Relaxed surfaces of SbCs3 (Fm-3m)

Miller indices refer to the conventional cell with roughly a = 9.1 Å. A slab's termination, or an adsorbate's site, needn't be the most stable one. Unless it was free, the lattice is the bulk crystal's, which may come from another functional.

A (111) slab (18 Cs and 6 Sb atoms), relaxed in r2SCAN+rVV10 with the first 10 atoms held:
24
Lattice="6.4232 0 0 0 11.1253 0 0 0 32.1136" pbc="T T F"
Cs 3.212 1.854 13.435
Cs 0 7.417 13.435
Cs 0 0 14.746
Cs 3.212 5.563 14.746
Sb 0 3.708 16.057
Sb 3.212 9.271 16.057
Cs 3.212 1.854 17.368
Cs 0 7.417 17.368
Cs 0 0 18.679
Cs 3.212 5.563 18.679
Cs 0 3.879 8.709
Cs 0 7.901 9.218
Cs 3.212 1.418 9.287
Sb 3.212 5.406 10.671
Sb 0 0.175 10.943
Cs 3.212 9.211 11.869
Cs 0 3.754 12.324
Cs 0 3.663 19.79
Cs 3.212 9.332 20.245
Sb 0 7.242 21.17
Sb 3.212 2.01 21.443
Cs 3.212 5.999 22.827
Cs 0 10.641 22.895
Cs 0 3.537 23.405

A (111) slab (9 Cs and 3 Sb atoms), relaxed in r2SCAN+rVV10 with the first 4 atoms held:
12
Lattice="6.4232 0 0 -3.2116 5.5627 0 0 0 30.8025" pbc="T T F"
Cs 3.212 1.854 13.435
Cs 0 0 14.746
Sb 0 3.708 16.057
Cs 3.212 1.854 17.368
Cs 0 3.708 8.221
Cs 3.212 1.854 9.479
Sb 0 0 10.566
Cs 0 3.708 12.168
Cs 0 0 18.88
Cs 0 3.708 20.394
Sb 3.212 1.854 21.144
Cs 0 0 22.96

A (331) slab (42 Cs and 14 Sb atoms), relaxed in r2SCAN+rVV10 with the first 22 atoms held:
56
Lattice="12.8464 0 0 3.2116 13.9991 0 0 0 30.9678" pbc="T T F"
Cs 3.212 12.525 12.879
Cs 9.635 12.525 12.879
Sb 6.423 10.315 13.4
Sb 12.846 10.315 13.4
Cs 3.212 8.105 13.921
Cs 9.635 8.105 13.921
Cs 6.423 5.894 14.442
Cs 12.846 5.894 14.442
Cs 3.212 3.684 14.963
Cs 9.635 3.684 14.963
Sb 6.423 1.474 15.484
Sb 12.846 1.474 15.484
Cs 6.423 13.262 16.005
Cs 12.846 13.262 16.005
Cs 3.212 11.052 16.526
Cs 9.635 11.052 16.526
Cs 6.423 8.842 17.047
Cs 12.846 8.842 17.047
Sb 3.212 6.631 17.568
Sb 9.635 6.631 17.568
Cs 6.423 4.421 18.089
Cs 12.846 4.421 18.089
Cs 12.534 12.795 7.551
Cs 2.642 2.072 8.333
Cs 10.08 2.715 8.533
Cs 6.142 4.043 8.652
Cs 6.452 11.974 9.316
Sb 15.828 13.818 9.339
Sb 6.351 0.25 9.353
Cs 13.033 6.713 10.256
Cs 2.56 10.043 10.286
Cs 10.088 9.622 10.504
Cs 6.298 7.511 10.721
Sb 9.559 5.407 11.23
Sb 3.36 4.985 11.306
Cs 9.598 0.126 11.789
Cs 12.715 2.882 11.803
Cs 6.711 2.888 12.082
Cs 3.323 0.865 12.252
Cs 3.1 2.082 18.716
Cs 12.559 0.06 18.885
Cs 6.555 0.066 19.165
Cs 9.671 2.821 19.178
Sb 12.922 11.539 19.738
Sb 6.275 11.962 19.661
Cs 3.337 9.435 20.247
Cs 12.393 7.325 20.463
Cs 7.075 6.903 20.682
Cs 9.448 10.233 20.711
Sb 12.918 2.697 21.615
Sb 6.653 3.128 21.629
Cs 3.183 4.972 21.652
Cs 3.493 12.903 22.316
Cs 9.189 0.233 22.434
Cs 3.781 0.875 22.635
Cs 9.947 4.152 23.417

A (100) slab (18 Cs and 6 Sb atoms), relaxed in r2SCAN+rVV10 with the first 12 atoms held:
24
Lattice="9.0838 0 0 0 9.0838 0 0 0 30.0057" pbc="T T F"
Cs 2.271 2.271 12.732
Cs 6.813 2.271 12.732
Cs 2.271 6.813 12.732
Cs 6.813 6.813 12.732
Cs 0 0 15.003
Sb 4.542 0 15.003
Sb 0 4.542 15.003
Cs 4.542 4.542 15.003
Cs 2.271 2.271 17.274
Cs 6.813 2.271 17.274
Cs 2.271 6.813 17.274
Cs 6.813 6.813 17.274
Cs 2.271 2.271 8.41
Cs 2.271 6.813 8.41
Cs 5.659 0 9.625
Cs 7.967 4.542 9.625
Sb 0.084 0 10.464
Sb 4.458 4.542 10.464
Sb 0.084 0 19.542
Sb 4.458 4.542 19.542
Cs 5.659 0 20.381
Cs 7.967 4.542 20.381
Cs 2.271 2.271 21.596
Cs 2.271 6.813 21.596

A (311) slab (18 Cs and 6 Sb atoms), relaxed in r2SCAN+rVV10 with the first 10 atoms held:
24
Lattice="6.4232 0 0 -3.2116 10.6517 0 0 0 32.1285" pbc="T T F"
Cs 3.212 6.778 12.983
Cs 3.212 2.905 13.668
Cs 0 9.683 14.352
Sb 0 5.81 15.037
Cs 0 1.937 15.722
Cs 3.212 8.715 16.407
Cs 3.212 4.842 17.091
Sb 3.212 0.968 17.776
Cs 0 7.747 18.461
Cs 0 3.873 19.145
Cs 0 4.657 7.456
Cs 3.212 8.725 8.634
Sb 3.212 5.089 9.621
Cs 3.212 1.227 9.94
Cs 0 7.596 11.145
Cs 0 3.736 11.479
Sb 3.212 10.582 12.124
Cs 3.212 10.635 19.684
Sb 3.212 6.92 20.535
Cs 3.212 0.726 21.503
Cs 0 6.145 22.456
Sb 0 2.29 22.756
Cs 3.212 4.055 23.611
Cs 3.212 9.443 23.839

A (210) slab (42 Cs and 14 Sb atoms), relaxed in r2SCAN+rVV10 with the first 20 atoms held:
56
Lattice="11.1253 0 0 -3.7084 16.5847 0 0 0 30.5984" pbc="T T F"
Cs 3.708 3.317 13.268
Sb 5.563 7.463 13.268
Cs 7.417 11.609 13.268
Sb -1.854 15.755 13.268
Cs 0 2.488 14.284
Cs 1.854 6.634 14.284
Cs 3.708 10.78 14.284
Cs 5.563 14.926 14.284
Sb 7.417 1.658 15.299
Cs 9.271 5.805 15.299
Sb 0 9.951 15.299
Cs 1.854 14.097 15.299
Cs 3.708 0.829 16.315
Cs 5.563 4.975 16.315
Cs 7.417 9.122 16.315
Cs -1.854 13.268 16.315
Cs 0 0 17.33
Sb 1.854 4.146 17.33
Cs 3.708 8.292 17.33
Sb 5.563 12.438 17.33
Cs 8.75 3.023 7.933
Cs -0.331 7.684 7.966
Cs 1.315 13.188 8.483
Sb -1.629 10.704 9.548
Sb 5.601 2.834 9.671
Cs 7.271 6.458 9.77
Cs 5.717 10.202 9.791
Cs 2.033 1.651 9.85
Cs 3.368 5.765 9.915
Cs 7.543 14.014 9.947
Sb -0.22 4.876 10.929
Sb 3.882 13.156 11.338
Cs 8.96 0.83 11.409
Cs 1.772 9.429 11.382
Cs 1.66 16.382 11.936
Cs 0.011 12.628 12.312
Cs -1.81 8.245 12.387
Cs 7.427 4.149 12.565
Cs 3.698 15.753 18.033
Cs 1.81 11.656 18.211
Cs -0.011 7.273 18.286
Cs 9.465 3.52 18.663
Cs 5.874 2.487 19.19
Cs -1.772 10.472 19.216
Sb 7.243 6.745 19.26
Sb 0.22 15.026 19.67
Cs 1.676 1.666 20.748
Cs 3.582 5.887 20.651
Cs 7.758 14.137 20.683
Cs 5.408 9.7 20.807
Cs 3.854 13.444 20.829
Sb 9.233 0.483 20.927
Sb 1.629 9.197 21.05
Cs -1.315 6.714 22.116
Cs 0.331 12.218 22.633
Cs 6.084 0.294 22.665

A (110) slab (15 Cs and 5 Sb atoms), relaxed in r2SCAN+rVV10 with the first 4 atoms held:
20
Lattice="6.4232 0 0 0 9.0838 0 0 0 29.2264" pbc="T T F"
Sb 0 0 14.613
Cs 3.212 2.271 14.613
Cs 0 4.542 14.613
Cs 3.212 6.813 14.613
Cs 3.212 2.035 7.627
Cs 3.212 7.049 7.627
Sb 0 0 8.433
Cs 0 4.542 8.619
Cs 3.212 0 11.141
Sb 3.212 4.542 11.16
Cs 0 2.209 11.517
Cs 0 6.875 11.517
Cs 0 2.209 17.709
Cs 0 6.875 17.709
Cs 3.212 0 18.085
Sb 3.212 4.542 18.066
Cs 0 4.542 20.607
Sb 0 0 20.793
Cs 3.212 2.035 21.599
Cs 3.212 7.049 21.599
